Relaxed point defects in Cd2ScSbO6 (P21/c)

Each is one defect in a periodic cell, named by the atoms that it adds and removes. Nearby atoms may have rearranged, and its site needn't be the most stable one. Unless it was free, the lattice is the bulk crystal's, which may come from another functional.

One O vacancy (Cd16O47Sb8Sc8), relaxed in r2SCAN:
79
Lattice="-10.8867 0 0.0055 -5.4397 5.5802 -7.852 -10.8794 0 -15.7039" pbc="T T T"
Cd -24.533 5.325 -21.568
Cd -19.125 5.325 -21.58
O -20.736 3.945 -20.104
O -15.261 3.965 -20.109
Sc -13.606 2.79 -19.612
Sb -21.751 5.574 -19.611
Sb -16.311 5.573 -19.617
O -23.35 4.483 -19.179
O -17.905 4.481 -19.196
O -19.65 2.482 -17.662
Cd -21.824 3.007 -17.694
O -21.15 5.297 -17.704
O -15.691 5.333 -17.739
O -14.196 2.541 -17.58
Cd -16.438 3.031 -17.59
O -17.905 4.415 -16.234
O -12.488 4.393 -16.172
O -17.554 1.722 -16.077
O -11.968 1.704 -16.123
Sc -16.37 0.028 -15.693
Sb -13.57 2.783 -15.693
Sb -19.181 2.885 -15.662
O -20.117 1.08 -15.174
O -14.645 1.175 -15.224
O -15.128 3.906 -15.236
Cd -16.256 2.55 -13.78
Cd -10.772 2.462 -13.764
O -12.956 3.02 -13.801
O -16.904 0.246 -13.65
O -11.489 0.21 -13.655
O -18.398 3.078 -13.733
Cd -19.038 5.343 -13.661
Cd -13.659 5.314 -13.726
O -9.856 3.948 -12.329
O -14.711 1.072 -12.188
O -9.284 1.096 -12.212
O -15.298 3.919 -12.223
Sc -19.024 2.789 -11.776
Sc -13.587 2.78 -11.771
Sb -16.302 5.573 -11.769
Sb -10.88 5.572 -11.793
O -12.495 4.518 -11.352
O -11.893 1.63 -11.29
O -17.921 4.512 -11.326
O -17.354 1.601 -11.248
O -15.73 5.319 -9.873
O -10.313 5.322 -9.889
Cd -13.507 0.229 -9.817
Cd -8.084 0.25 -9.829
Cd -10.952 3.047 -9.782
Cd -16.362 3.061 -9.82
O -14.17 2.5 -9.737
O -8.754 2.561 -9.75
O -6.552 1.734 -8.307
O -12.608 4.414 -8.294
O -7.165 4.438 -8.32
O -11.966 1.729 -8.244
Sc -10.856 0.003 -7.86
Sc -5.491 0.126 -7.893
Sb -8.184 2.813 -7.859
Sb -13.609 2.755 -7.838
Sc -5.433 5.543 -7.836
O -14.575 1.043 -7.4
O -9.139 1.149 -7.409
O -15.266 3.759 -7.448
O -9.795 3.882 -7.42
O -7.587 3.039 -5.972
O -6.004 0.239 -5.858
Cd -10.83 2.541 -5.901
O -13.043 3.017 -5.944
O -11.43 0.25 -5.818
Cd -5.406 2.564 -5.83
O -9.266 1.063 -4.378
O -3.827 1.07 -4.347
Sc -8.166 2.779 -3.921
O -11.907 1.624 -3.469
O -6.423 1.655 -3.501
Cd -2.671 0.249 -1.974
Cd -8.091 0.276 -1.926
